Relaxed structures: P4/nmm LaOF(001) on F-43m ScPdSb(100)

5 cells of LaOF(001) on 4 of ScPdSb(100), with [120] along [01-1]; the film is strained by −1.4% and −1.4% in the plane and +1.2% along its normal. The learned potential PET-MAD placed the film on the substrate, for up to three pairs of terminations. DFT then relaxed up to 6 Å on each side of the interface, with the rest of the substrate held and the rest of the film rigid, and the same atoms of each slab alone.

The interface (40 F, 40 La, 40 O, 28 Pd, 28 Sb and 28 Sc atoms), relaxed in r2SCAN+rVV10:
204
Lattice="0 8.949 0 -8.949 0 0 0 0 60.48" pbc="T T F"
Pd -2.234 4.467 7.62
Pd -6.708 8.941 7.62
Sb -2.237 2.095 8.735
Sb -6.71 2.369 8.731
Sb -6.711 6.57 8.735
Sb -2.235 6.844 8.731
Sc -4.403 0 8.891
Sc -0.071 0.001 8.888
Sc -8.877 4.475 8.891
Sc -4.545 4.475 8.888
Pd -8.948 2.236 10.418
Pd -4.475 2.236 10.418
Pd -4.473 6.71 10.418
Pd 0 6.711 10.418
Sc -6.711 2.242 11.954
Sc -2.236 2.235 11.954
Sb -4.474 4.473 11.985
Sb -0.002 4.473 11.986
Sc -6.711 6.709 11.954
Sc -2.237 6.716 11.954
Sb -8.948 8.948 11.985
Sb -4.476 8.948 11.986
Pd -6.712 0 13.541
Pd -2.237 0 13.541
Pd -6.712 4.475 13.541
Pd -2.237 4.475 13.541
Sc -4.475 0 15.123
Sc 0 0 15.123
Sb -6.712 2.237 15.123
Sb -2.237 2.237 15.123
Sc -4.475 4.475 15.123
Sc 0 4.475 15.123
Sb -6.712 6.712 15.123
Sb -2.237 6.712 15.123
Pd -4.475 2.237 16.705
Pd 0 2.237 16.705
Pd -4.475 6.712 16.705
Pd 0 6.712 16.705
Sb -4.475 0 18.287
Sb 0 0 18.287
Sc -6.712 2.237 18.287
Sc -2.237 2.237 18.287
Sb -4.475 4.475 18.287
Sb 0 4.475 18.287
Sc -6.712 6.712 18.287
Sc -2.237 6.712 18.287
Pd -6.712 0 19.869
Pd -2.237 0 19.869
Pd -6.712 4.475 19.869
Pd -2.237 4.475 19.869
Sc -4.475 0 21.451
Sc 0 0 21.451
Sb -6.712 2.237 21.451
Sb -2.237 2.237 21.451
Sc -4.475 4.475 21.451
Sc 0 4.475 21.451
Sb -6.712 6.712 21.451
Sb -2.237 6.712 21.451
Pd -4.475 2.237 23.033
Pd 0 2.237 23.033
Pd -4.475 6.712 23.033
Pd 0 6.712 23.033
Sb -4.472 0.007 24.625
Sc -6.726 2.229 24.6
Sc -2.227 2.23 24.61
Sb -4.471 4.466 24.599
Sb -0.005 4.483 24.599
Sc -6.698 6.72 24.6
Sc -2.248 6.719 24.61
Sb -0.004 8.941 24.625
Pd -6.712 4.474 26.134
Pd -6.712 0 26.185
Pd -2.238 0 26.199
Pd -2.238 4.474 26.155
Sb -6.659 2.258 27.742
Sb -6.766 6.691 27.741
Sc -4.484 0.217 27.84
Sb -2.292 2.253 27.767
Sc -4.485 4.261 27.771
Sc -8.94 4.687 27.771
Sb -2.184 6.694 27.767
Sc -8.941 8.731 27.84
Pd -8.941 2.25 28.955
Pd -4.485 6.699 28.954
F -4.667 0.861 29.802
F -4.57 4.112 29.831
F -8.852 4.836 29.831
F -8.76 8.087 29.801
F -2.24 8.945 30.823
La -3.152 2.516 31.291
La -6.711 4.473 31.286
La -1.322 6.43 31.291
La -8.618 0.87 31.461
La -4.802 8.076 31.461
O -2.237 4.473 32.398
O -7.623 2.743 32.557
O -4.933 3.516 32.56
O -8.49 5.43 32.56
O -5.799 6.203 32.557
O -6.711 8.947 32.583
O -4.052 0.903 32.749
O -1.364 1.837 32.712
O -3.108 7.108 32.714
O -0.421 8.043 32.748
La -0.473 3.657 33.824
La -4.001 5.289 33.825
La -5.855 1.809 33.9
La -7.567 7.136 33.9
La -2.236 8.947 33.96
F -4.026 0.894 35.55
F -1.342 1.788 35.549
F -7.606 2.683 35.55
F -4.921 3.578 35.549
F -2.236 4.473 35.55
F -8.501 5.367 35.549
F -5.816 6.263 35.55
F -3.131 7.157 35.549
F -0.447 8.053 35.55
F -6.711 8.947 35.549
La -8.501 0.893 37.208
La -3.131 2.683 37.208
La -6.711 4.473 37.208
La -1.341 6.263 37.208
La -4.921 8.053 37.208
O -4.027 0.894 38.482
O -1.341 1.787 38.483
O -7.606 2.684 38.482
O -4.921 3.577 38.483
O -2.237 4.474 38.482
O -8.5 5.367 38.483
O -5.816 6.263 38.482
O -3.131 7.157 38.483
O -0.447 8.053 38.482
O -6.711 8.946 38.483
La -5.817 1.788 39.757
La -0.447 3.578 39.757
La -4.027 5.367 39.757
La -7.606 7.157 39.757
La -2.237 8.947 39.757
F -4.026 0.894 41.416
F -1.342 1.788 41.415
F -7.606 2.683 41.416
F -4.921 3.578 41.415
F -2.236 4.473 41.416
F -8.501 5.367 41.415
F -5.816 6.263 41.416
F -3.131 7.157 41.415
F -0.447 8.053 41.416
F -6.711 8.947 41.415
La -8.501 0.893 43.074
La -3.131 2.683 43.074
La -6.711 4.473 43.074
La -1.341 6.263 43.074
La -4.921 8.053 43.074
O -4.027 0.894 44.348
O -1.341 1.787 44.35
O -7.606 2.684 44.348
O -4.921 3.577 44.35
O -2.237 4.474 44.348
O -8.5 5.367 44.35
O -5.816 6.263 44.348
O -3.131 7.157 44.35
O -0.447 8.053 44.348
O -6.711 8.946 44.35
La -5.817 1.788 45.623
La -0.447 3.578 45.623
La -4.027 5.367 45.623
La -7.606 7.157 45.623
La -2.237 8.947 45.623
F -4.026 0.894 47.283
F -1.342 1.788 47.282
F -7.606 2.683 47.283
F -4.921 3.578 47.282
F -2.236 4.473 47.283
F -8.501 5.367 47.282
F -5.816 6.263 47.283
F -3.131 7.157 47.282
F -0.447 8.053 47.283
F -6.711 8.947 47.282
La -8.502 0.894 48.954
La -3.133 2.683 48.954
La -6.712 4.473 48.954
La -1.343 6.263 48.954
La -4.923 8.053 48.954
O -1.345 1.782 50.122
O -4.925 3.572 50.122
O -8.504 5.362 50.122
O -3.135 7.152 50.122
O -6.715 8.941 50.122
O -4.03 0.89 50.34
O -7.61 2.68 50.34
O -2.24 4.47 50.34
O -5.82 6.259 50.34
O -0.451 8.049 50.34
La -5.818 1.789 51.526
La -0.448 3.579 51.526
La -4.028 5.368 51.526
La -7.608 7.158 51.526
La -2.238 8.948 51.526
F -6.739 0.007 52.897
F -1.369 1.796 52.897
F -4.949 3.586 52.897
F -8.528 5.376 52.897
F -3.159 7.166 52.897

The strained slab of P4/nmm LaOF(001) alone (40 F, 40 La and 40 O atoms), relaxed in r2SCAN+rVV10:
120
Lattice="0 8.949 0 -8.949 0 0 0 0 35.84" pbc="T T F"
F -8.881 4.567 6.524
F -1.266 8.429 6.526
F -5.007 1.22 6.552
F -4.576 4.521 6.577
F -7.297 7.295 6.952
La -3.364 2.683 7.75
La -1.181 6.296 7.744
La -8.524 0.71 7.786
La -6.747 4.593 7.752
La -5.026 8.1 7.825
O -1.381 1.736 8.877
O -7.634 2.677 8.891
O -2.245 4.456 8.917
O -3.12 7.171 8.913
O -6.726 0.019 9.122
O -4.064 0.893 9.114
O -4.958 3.564 9.117
O -5.792 6.259 9.11
O -8.497 5.386 9.154
O -0.415 8.037 9.154
La -0.477 3.532 10.211
La -3.98 5.376 10.277
La -2.262 8.943 10.294
La -5.865 1.819 10.353
La -7.585 7.136 10.413
F -4.027 0.89 11.975
F -1.342 1.785 11.974
F -7.607 2.68 11.975
F -4.922 3.574 11.974
F -2.237 4.47 11.975
F -8.502 5.364 11.974
F -5.817 6.26 11.975
F -3.132 7.154 11.974
F -0.447 8.05 11.975
F -6.712 8.944 11.974
La -8.501 0.89 13.633
La -3.132 2.68 13.633
La -6.712 4.47 13.633
La -1.342 6.259 13.633
La -4.922 8.049 13.633
O -4.027 0.891 14.907
O -1.342 1.784 14.909
O -7.607 2.681 14.907
O -4.922 3.574 14.909
O -2.238 4.471 14.907
O -8.501 5.364 14.909
O -5.817 6.26 14.907
O -3.132 7.153 14.909
O -0.448 8.05 14.907
O -6.711 8.943 14.909
La -5.817 1.785 16.182
La -0.448 3.574 16.182
La -4.028 5.364 16.182
La -7.607 7.154 16.182
La -2.238 8.944 16.182
F -4.027 0.89 17.842
F -1.342 1.785 17.841
F -7.607 2.68 17.842
F -4.922 3.574 17.841
F -2.237 4.47 17.842
F -8.502 5.364 17.841
F -5.817 6.26 17.842
F -3.132 7.154 17.841
F -0.447 8.05 17.842
F -6.712 8.944 17.841
La -8.501 0.89 19.499
La -3.132 2.68 19.499
La -6.712 4.47 19.499
La -1.342 6.259 19.499
La -4.922 8.049 19.499
O -4.027 0.891 20.773
O -1.342 1.784 20.775
O -7.607 2.681 20.773
O -4.922 3.574 20.775
O -2.238 4.471 20.773
O -8.501 5.364 20.775
O -5.817 6.26 20.773
O -3.132 7.153 20.775
O -0.448 8.05 20.773
O -6.711 8.943 20.775
La -5.817 1.785 22.049
La -0.448 3.574 22.049
La -4.028 5.364 22.049
La -7.607 7.154 22.049
La -2.238 8.944 22.049
F -4.027 0.89 23.708
F -1.342 1.785 23.707
F -7.607 2.68 23.708
F -4.922 3.574 23.707
F -2.237 4.47 23.708
F -8.502 5.364 23.707
F -5.817 6.26 23.708
F -3.132 7.154 23.707
F -0.447 8.05 23.708
F -6.712 8.944 23.707
La -8.503 0.89 25.379
La -3.134 2.68 25.379
La -6.713 4.47 25.379
La -1.344 6.26 25.379
La -4.923 8.05 25.379
O -1.346 1.779 26.547
O -4.926 3.569 26.547
O -8.505 5.359 26.547
O -3.136 7.149 26.547
O -6.715 8.938 26.547
O -4.031 0.887 26.766
O -7.611 2.676 26.766
O -2.241 4.466 26.766
O -5.821 6.256 26.766
O -0.451 8.046 26.766
La -5.819 1.785 27.952
La -0.449 3.575 27.952
La -4.029 5.365 27.952
La -7.608 7.155 27.952
La -2.239 8.945 27.952
F -6.739 0.003 29.323
F -1.37 1.793 29.323
F -4.95 3.583 29.323
F -8.529 5.373 29.323
F -3.16 7.163 29.323
